Relaxed surfaces of KSe4Hf20C24Ta6 (P2/m)

Miller indices refer to the conventional cell with roughly a = 5.7 Å, b = 3.3 Å, c = 40.3 Å, beta = 92.7°. A slab's termination, or an adsorbate's site, needn't be the most stable one. Unless it was free, the lattice is the bulk crystal's, which may come from another functional.

A (001) slab (48 C, 40 Hf, 2 K, 8 Se and 12 Ta atoms), relaxed in r2SCAN:
110
Lattice="6.5602 0 0 3.275 5.6842 0 0 0 55.8692" pbc="T T F"
K 9.811 5.67 8.054
Se 3.245 1.875 10.335
Se 6.531 1.911 10.373
Se 4.916 4.705 10.373
Se 8.135 4.701 10.365
Hf 1.612 0.932 12.196
Hf 4.884 0.93 12.183
Hf 3.244 3.768 12.183
Hf 6.528 3.773 12.219
C 4.864 2.811 13.424
C 8.189 2.834 13.445
C 6.543 5.681 13.445
C 9.784 5.655 13.417
Ta 3.242 1.874 14.777
Hf 6.531 1.877 14.776
Hf 4.886 4.722 14.776
Ta 8.161 4.717 14.78
C 1.636 0.946 16.05
C 4.869 0.918 16.038
C 3.226 3.761 16.038
C 6.554 3.788 16.049
Hf 4.891 2.827 17.376
Hf 8.174 2.828 17.385
Hf 6.531 5.671 17.385
Hf 9.809 5.669 17.376
C 3.227 1.865 18.732
C 6.56 1.896 18.748
C 4.918 4.738 18.748
C 8.144 4.707 18.732
Ta 1.619 0.936 20.019
Hf 4.899 0.936 20.02
Hf 3.256 3.778 20.02
Ta 6.537 3.778 20.018
C 0.008 0.004 21.321
C 4.925 2.847 21.321
C 8.155 2.817 21.305
C 6.512 5.66 21.305
Hf 3.261 1.885 22.664
Hf 6.54 1.884 22.662
Hf 4.898 4.726 22.662
Hf 8.179 4.727 22.664
C 1.599 0.924 24
C 4.927 0.952 24.013
C 3.284 3.794 24.013
C 6.516 3.766 24
Ta 4.905 2.835 25.303
Hf 8.184 2.834 25.299
Hf 6.542 5.676 25.299
Ta 9.822 5.677 25.303
C 3.294 1.904 26.594
C 6.523 1.874 26.579
C 4.881 4.717 26.579
C 8.212 4.746 26.594
Hf 1.63 0.942 27.935
Hf 4.91 0.942 27.935
Hf 3.268 3.784 27.935
Hf 6.548 3.784 27.935
C 3.297 0.01 29.291
C 4.884 2.822 29.275
C 1.654 2.852 29.291
C 9.801 5.665 29.275
Ta 3.273 1.892 30.566
Hf 6.554 1.892 30.57
Hf 4.911 4.734 30.57
Ta 8.191 4.734 30.566
C 4.894 0.933 31.856
C 1.662 0.96 31.869
C 3.251 3.775 31.856
C 6.579 3.803 31.869
Hf -0.001 0 33.205
Hf 3.28 0 33.207
Hf 1.638 2.842 33.207
Hf 4.917 2.842 33.205
C 3.252 1.88 34.549
C 8.17 4.722 34.549
C 6.583 1.909 34.565
C 4.94 4.751 34.565
Hf 4.921 0.949 35.849
Hf 3.279 3.791 35.849
Ta 1.641 0.948 35.85
Ta 6.558 3.79 35.851
C 0.033 0.019 37.138
C 8.178 2.831 37.121
C 4.951 2.861 37.137
C 6.535 5.673 37.121
Hf 3.286 1.899 38.493
Hf 6.564 1.898 38.484
Hf 4.922 4.74 38.484
Hf 8.204 4.742 38.493
C 1.624 0.938 39.82
C 4.951 0.967 39.831
C 3.309 3.808 39.831
C 6.541 3.78 39.821
Ta 0.018 0.01 41.093
Hf 3.29 0.007 41.093
Hf 1.649 2.847 41.093
Ta 4.934 2.852 41.09
C 6.552 1.888 42.424
C 4.907 4.735 42.424
C 8.231 4.757 42.445
C 3.312 1.914 42.452
Hf 1.648 0.952 43.673
Hf 4.936 0.954 43.686
Hf 3.291 3.801 43.686
Hf 6.568 3.796 43.65
Se 0.015 0.009 45.534
Se 4.961 2.867 45.504
Se 8.18 2.864 45.496
Se 6.565 5.658 45.496
K 3.284 1.898 47.815

A (001) slab with O added as an adsorbate (48 C, 40 Hf, 2 K, 1 O, 8 Se and 12 Ta atoms), relaxed in r2SCAN with the first 105 atoms held:
111
Lattice="6.5602 0 0 3.275 5.6842 0 0 0 55.8692" pbc="T T F"
K 9.811 5.67 6.804
Se 3.245 1.875 9.085
Se 6.531 1.911 9.123
Se 4.916 4.705 9.123
Se 8.135 4.701 9.115
Hf 1.612 0.932 10.946
Hf 4.884 0.93 10.933
Hf 3.244 3.768 10.933
Hf 6.528 3.773 10.969
C 4.864 2.811 12.174
C 8.189 2.834 12.195
C 6.543 5.681 12.195
C 9.784 5.655 12.167
Ta 3.242 1.874 13.527
Hf 6.531 1.877 13.526
Hf 4.886 4.722 13.526
Ta 8.161 4.717 13.53
C 1.636 0.946 14.8
C 4.869 0.918 14.788
C 3.226 3.761 14.788
C 6.554 3.788 14.799
Hf 4.891 2.827 16.126
Hf 8.174 2.828 16.135
Hf 6.531 5.671 16.135
Hf 9.809 5.669 16.126
C 3.227 1.865 17.482
C 6.56 1.896 17.498
C 4.918 4.738 17.498
C 8.144 4.707 17.482
Ta 1.619 0.936 18.769
Hf 4.899 0.936 18.77
Hf 3.256 3.778 18.77
Ta 6.537 3.778 18.768
C 0.008 0.004 20.071
C 4.925 2.847 20.071
C 8.155 2.817 20.055
C 6.512 5.66 20.055
Hf 3.261 1.885 21.414
Hf 6.54 1.884 21.412
Hf 4.898 4.726 21.412
Hf 8.179 4.727 21.414
C 1.599 0.924 22.75
C 6.516 3.766 22.75
C 4.927 0.952 22.763
C 3.284 3.794 22.763
Hf 8.184 2.834 24.049
Hf 6.542 5.676 24.049
Ta 4.905 2.835 24.053
Ta 9.822 5.677 24.053
C 3.294 1.904 25.344
C 6.523 1.874 25.329
C 4.881 4.717 25.329
C 8.212 4.746 25.344
Hf 1.63 0.942 26.685
Hf 4.91 0.942 26.685
Hf 3.268 3.784 26.685
Hf 6.548 3.784 26.685
C 3.297 0.01 28.041
C 4.884 2.822 28.025
C 1.654 2.852 28.041
C 9.801 5.665 28.025
Ta 3.273 1.892 29.316
Hf 6.554 1.892 29.32
Hf 4.911 4.734 29.32
Ta 8.191 4.734 29.316
C 4.894 0.933 30.606
C 1.662 0.96 30.619
C 3.251 3.775 30.606
C 6.579 3.803 30.619
Hf -0.001 0 31.955
Hf 3.28 0 31.957
Hf 1.638 2.842 31.957
Hf 4.917 2.842 31.955
C 3.252 1.88 33.299
C 6.583 1.909 33.315
C 8.17 4.722 33.299
C 4.94 4.751 33.315
Ta 1.641 0.948 34.6
Hf 4.921 0.949 34.599
Hf 3.279 3.791 34.599
Ta 6.558 3.79 34.601
C 0.033 0.019 35.888
C 8.178 2.831 35.871
C 4.951 2.861 35.887
C 6.535 5.673 35.871
Hf 3.286 1.899 37.243
Hf 6.564 1.898 37.234
Hf 4.922 4.74 37.234
Hf 8.204 4.742 37.243
C 1.624 0.938 38.57
C 4.951 0.967 38.581
C 3.309 3.808 38.581
C 6.541 3.78 38.571
Ta 0.018 0.01 39.843
Hf 3.29 0.007 39.843
Hf 1.649 2.847 39.843
Ta 4.934 2.852 39.84
C 3.312 1.914 41.202
C 6.552 1.888 41.174
C 4.907 4.735 41.174
C 8.231 4.757 41.195
Hf 1.648 0.952 42.423
Hf 4.936 0.954 42.436
Hf 3.291 3.801 42.436
Hf 6.568 3.796 42.4
Se 0.006 0.003 44.232
Se 8.186 2.87 44.246
Se 6.573 5.66 44.246
Se 4.932 2.85 44.277
O 0.072 0.042 45.941
K 2.115 1.222 46.79

A (001) slab with O added as an adsorbate (48 C, 40 Hf, 2 K, 1 O, 8 Se and 12 Ta atoms), relaxed in r2SCAN with the first 105 atoms held:
111
Lattice="6.5602 0 0 3.275 5.6842 0 0 0 55.8692" pbc="T T F"
K 9.811 5.67 6.804
Se 3.245 1.875 9.085
Se 6.531 1.911 9.123
Se 4.916 4.705 9.123
Se 8.135 4.701 9.115
Hf 1.612 0.932 10.946
Hf 4.884 0.93 10.933
Hf 3.244 3.768 10.933
Hf 6.528 3.773 10.969
C 4.864 2.811 12.174
C 8.189 2.834 12.195
C 6.543 5.681 12.195
C 9.784 5.655 12.167
Ta 3.242 1.874 13.527
Hf 6.531 1.877 13.526
Hf 4.886 4.722 13.526
Ta 8.161 4.717 13.53
C 1.636 0.946 14.8
C 4.869 0.918 14.788
C 3.226 3.761 14.788
C 6.554 3.788 14.799
Hf 4.891 2.827 16.126
Hf 8.174 2.828 16.135
Hf 6.531 5.671 16.135
Hf 9.809 5.669 16.126
C 3.227 1.865 17.482
C 6.56 1.896 17.498
C 4.918 4.738 17.498
C 8.144 4.707 17.482
Ta 1.619 0.936 18.769
Hf 4.899 0.936 18.77
Hf 3.256 3.778 18.77
Ta 6.537 3.778 18.768
C 0.008 0.004 20.071
C 4.925 2.847 20.071
C 8.155 2.817 20.055
C 6.512 5.66 20.055
Hf 3.261 1.885 21.414
Hf 6.54 1.884 21.412
Hf 4.898 4.726 21.412
Hf 8.179 4.727 21.414
C 1.599 0.924 22.75
C 6.516 3.766 22.75
C 4.927 0.952 22.763
C 3.284 3.794 22.763
Hf 8.184 2.834 24.049
Hf 6.542 5.676 24.049
Ta 4.905 2.835 24.053
Ta 9.822 5.677 24.053
C 3.294 1.904 25.344
C 6.523 1.874 25.329
C 4.881 4.717 25.329
C 8.212 4.746 25.344
Hf 1.63 0.942 26.685
Hf 4.91 0.942 26.685
Hf 3.268 3.784 26.685
Hf 6.548 3.784 26.685
C 3.297 0.01 28.041
C 4.884 2.822 28.025
C 1.654 2.852 28.041
C 9.801 5.665 28.025
Ta 3.273 1.892 29.316
Hf 6.554 1.892 29.32
Hf 4.911 4.734 29.32
Ta 8.191 4.734 29.316
C 4.894 0.933 30.606
C 1.662 0.96 30.619
C 3.251 3.775 30.606
C 6.579 3.803 30.619
Hf -0.001 0 31.955
Hf 3.28 0 31.957
Hf 1.638 2.842 31.957
Hf 4.917 2.842 31.955
C 3.252 1.88 33.299
C 6.583 1.909 33.315
C 8.17 4.722 33.299
C 4.94 4.751 33.315
Ta 1.641 0.948 34.6
Hf 4.921 0.949 34.599
Hf 3.279 3.791 34.599
Ta 6.558 3.79 34.601
C 0.033 0.019 35.888
C 8.178 2.831 35.871
C 4.951 2.861 35.887
C 6.535 5.673 35.871
Hf 3.286 1.899 37.243
Hf 6.564 1.898 37.234
Hf 4.922 4.74 37.234
Hf 8.204 4.742 37.243
C 1.624 0.938 38.57
C 4.951 0.967 38.581
C 3.309 3.808 38.581
C 6.541 3.78 38.571
Ta 0.018 0.01 39.843
Hf 3.29 0.007 39.843
Hf 1.649 2.847 39.843
Ta 4.934 2.852 39.84
C 3.312 1.914 41.202
C 6.552 1.888 41.174
C 4.907 4.735 41.174
C 8.231 4.757 41.195
Hf 1.648 0.952 42.423
Hf 4.936 0.954 42.436
Hf 3.291 3.801 42.436
Hf 6.568 3.796 42.4
Se 0.013 0.008 44.246
Se 8.177 2.86 44.249
Se 6.56 5.658 44.249
Se 4.953 2.863 44.259
O 0.059 0.034 45.947
K 3.251 1.879 46.663

A (001) slab (48 C, 40 Hf, 2 K, 8 Se and 12 Ta atoms), relaxed in r2SCAN with the first 105 atoms held:
110
Lattice="6.5602 0 0 3.275 5.6842 0 0 0 55.8692" pbc="T T F"
K 9.811 5.67 6.804
Se 3.245 1.875 9.085
Se 6.531 1.911 9.123
Se 4.916 4.705 9.123
Se 8.135 4.701 9.115
Hf 1.612 0.932 10.946
Hf 4.884 0.93 10.933
Hf 3.244 3.768 10.933
Hf 6.528 3.773 10.969
C 4.864 2.811 12.174
C 8.189 2.834 12.195
C 6.543 5.681 12.195
C 9.784 5.655 12.167
Ta 3.242 1.874 13.527
Hf 6.531 1.877 13.526
Hf 4.886 4.722 13.526
Ta 8.161 4.717 13.53
C 1.636 0.946 14.8
C 4.869 0.918 14.788
C 3.226 3.761 14.788
C 6.554 3.788 14.799
Hf 4.891 2.827 16.126
Hf 8.174 2.828 16.135
Hf 6.531 5.671 16.135
Hf 9.809 5.669 16.126
C 3.227 1.865 17.482
C 6.56 1.896 17.498
C 4.918 4.738 17.498
C 8.144 4.707 17.482
Ta 1.619 0.936 18.769
Hf 4.899 0.936 18.77
Hf 3.256 3.778 18.77
Ta 6.537 3.778 18.768
C 0.008 0.004 20.071
C 4.925 2.847 20.071
C 8.155 2.817 20.055
C 6.512 5.66 20.055
Hf 3.261 1.885 21.414
Hf 6.54 1.884 21.412
Hf 4.898 4.726 21.412
Hf 8.179 4.727 21.414
C 1.599 0.924 22.75
C 6.516 3.766 22.75
C 4.927 0.952 22.763
C 3.284 3.794 22.763
Hf 8.184 2.834 24.049
Hf 6.542 5.676 24.049
Ta 4.905 2.835 24.053
Ta 9.822 5.677 24.053
C 3.294 1.904 25.344
C 6.523 1.874 25.329
C 4.881 4.717 25.329
C 8.212 4.746 25.344
Hf 1.63 0.942 26.685
Hf 4.91 0.942 26.685
Hf 3.268 3.784 26.685
Hf 6.548 3.784 26.685
C 3.297 0.01 28.041
C 4.884 2.822 28.025
C 1.654 2.852 28.041
C 9.801 5.665 28.025
Ta 3.273 1.892 29.316
Hf 6.554 1.892 29.32
Hf 4.911 4.734 29.32
Ta 8.191 4.734 29.316
C 4.894 0.933 30.606
C 1.662 0.96 30.619
C 3.251 3.775 30.606
C 6.579 3.803 30.619
Hf -0.001 0 31.955
Hf 3.28 0 31.957
Hf 1.638 2.842 31.957
Hf 4.917 2.842 31.955
C 3.252 1.88 33.299
C 6.583 1.909 33.315
C 8.17 4.722 33.299
C 4.94 4.751 33.315
Ta 1.641 0.948 34.6
Hf 4.921 0.949 34.599
Hf 3.279 3.791 34.599
Ta 6.558 3.79 34.601
C 0.033 0.019 35.888
C 8.178 2.831 35.871
C 4.951 2.861 35.887
C 6.535 5.673 35.871
Hf 3.286 1.899 37.243
Hf 6.564 1.898 37.234
Hf 4.922 4.74 37.234
Hf 8.204 4.742 37.243
C 1.624 0.938 38.57
C 4.951 0.967 38.581
C 3.309 3.808 38.581
C 6.541 3.78 38.571
Ta 0.018 0.01 39.843
Hf 3.29 0.007 39.843
Hf 1.649 2.847 39.843
Ta 4.934 2.852 39.84
C 3.312 1.914 41.202
C 6.552 1.888 41.174
C 4.907 4.735 41.174
C 8.231 4.757 41.195
Hf 1.648 0.952 42.423
Hf 4.936 0.954 42.436
Hf 3.291 3.801 42.436
Hf 6.568 3.796 42.4
Se 8.202 2.874 44.246
Se 6.585 5.672 44.246
Se 4.935 2.852 44.274
Se 9.831 5.682 44.265
K 1.681 0.972 46.598
